Relaxed point defects in MnNi8Zn3N3 (Pmmm)

Each is one defect in a periodic cell, named by the atoms that it adds and removes. Nearby atoms may have rearranged, and its site needn't be the most stable one. Unless it was free, the lattice is the bulk crystal's, which may come from another functional.

One N vacancy (Mn9N26Ni72Zn27, net moment 11.3 μB), relaxed in r2SCAN:
134
Lattice="0 0 11.2382 11.2447 0 0 0 11.2492 0" pbc="T T T"
Mn 0 0 0
Mn 3.744 0 0
Mn 7.501 0 0
Ni 1.867 1.916 0
N 3.746 1.918 0
Ni 5.622 1.906 0
N 7.499 1.918 0
Ni 9.377 1.916 0
N 0 1.957 0
Ni 0 3.844 0
Ni 3.733 3.783 0
Ni 7.512 3.783 0
Ni 1.819 5.626 0
N 3.702 5.626 0
Ni 5.622 5.627 0
N 7.543 5.626 0
Ni 9.426 5.626 0
Ni 0 7.408 0
Ni 3.734 7.47 0
Ni 7.51 7.47 0
N 0 9.298 0
Ni 1.867 9.326 0
N 3.745 9.337 0
Ni 5.622 9.336 0
N 7.499 9.337 0
Ni 9.378 9.326 0
Zn 1.844 3.79 1.836
Zn 9.401 3.79 1.836
Ni 0 5.625 1.808
Zn 1.844 7.461 1.836
Zn 9.401 7.461 1.836
Ni 0 1.897 1.86
Ni 3.748 1.872 1.866
Ni 7.497 1.872 1.866
Zn 5.622 3.764 1.861
Ni 3.73 5.625 1.862
Ni 7.515 5.625 1.862
Zn 5.622 7.486 1.861
Ni 0 9.358 1.861
Ni 3.748 9.382 1.867
Ni 7.497 9.382 1.867
Zn 1.871 11.246 1.949
Zn 9.374 11.246 1.949
Zn 5.622 11.247 1.951
N 0 1.889 3.714
Ni 1.873 1.912 3.743
N 3.747 1.886 3.716
Ni 5.622 1.906 3.746
N 7.497 1.886 3.716
Ni 9.372 1.912 3.743
Ni 0 3.78 3.728
Ni 3.746 3.775 3.748
Ni 7.499 3.775 3.748
N 0 5.625 3.689
Ni 1.866 5.625 3.701
N 3.746 5.625 3.736
Ni 5.622 5.625 3.699
N 7.499 5.625 3.736
Ni 9.379 5.625 3.701
Ni 0 7.47 3.728
Ni 3.746 7.475 3.746
Ni 7.499 7.475 3.746
Ni 1.872 9.335 3.749
Ni 9.372 9.335 3.749
N 0 9.36 3.713
N 3.747 9.362 3.715
N 7.497 9.362 3.715
Ni 0 11.248 3.747
Ni 5.622 9.34 3.752
Ni 3.75 11.248 3.762
Ni 7.495 11.248 3.762
Zn 1.873 0.001 5.619
Zn 5.622 0 5.619
Zn 9.372 0.001 5.619
Mn 0 1.897 5.619
Mn 3.745 1.897 5.619
Mn 7.5 1.897 5.619
Zn 1.867 3.848 5.619
Zn 5.622 3.846 5.619
Zn 9.377 3.848 5.619
Ni 0 5.621 5.619
Ni 3.736 5.622 5.619
Ni 7.509 5.622 5.619
Zn 1.867 7.401 5.619
Zn 5.622 7.403 5.619
Zn 9.377 7.401 5.619
Mn 0 9.351 5.619
Mn 3.744 9.35 5.619
Mn 7.5 9.35 5.619
N 0 1.889 7.525
Ni 1.873 1.912 7.495
N 3.747 1.886 7.522
Ni 5.622 1.906 7.492
N 7.497 1.886 7.522
Ni 9.372 1.912 7.495
Ni 0 3.78 7.51
Ni 3.746 3.775 7.49
Ni 7.499 3.775 7.49
N 0 5.625 7.549
Ni 1.866 5.625 7.538
N 3.746 5.625 7.502
Ni 5.622 5.625 7.54
N 7.499 5.625 7.502
Ni 9.379 5.625 7.538
Ni 0 7.47 7.51
Ni 3.746 7.475 7.492
Ni 7.499 7.475 7.492
Ni 1.872 9.335 7.489
Ni 5.622 9.34 7.487
Ni 9.372 9.335 7.489
N 0 9.36 7.525
N 3.747 9.362 7.523
N 7.497 9.362 7.523
Ni 0 11.248 7.491
Ni 3.75 11.248 7.477
Ni 7.495 11.248 7.477
Zn 1.871 11.246 9.289
Zn 5.622 11.247 9.288
Zn 9.374 11.246 9.289
Ni 0 1.897 9.378
Ni 3.748 1.872 9.372
Ni 7.497 1.872 9.372
Zn 1.844 3.79 9.403
Zn 5.622 3.764 9.378
Zn 9.401 3.79 9.403
Ni 0 5.625 9.43
Ni 3.73 5.625 9.376
Ni 7.515 5.625 9.376
Zn 1.844 7.461 9.403
Zn 5.622 7.486 9.377
Zn 9.401 7.461 9.403
Ni 0 9.358 9.377
Ni 3.748 9.382 9.371
Ni 7.497 9.382 9.371
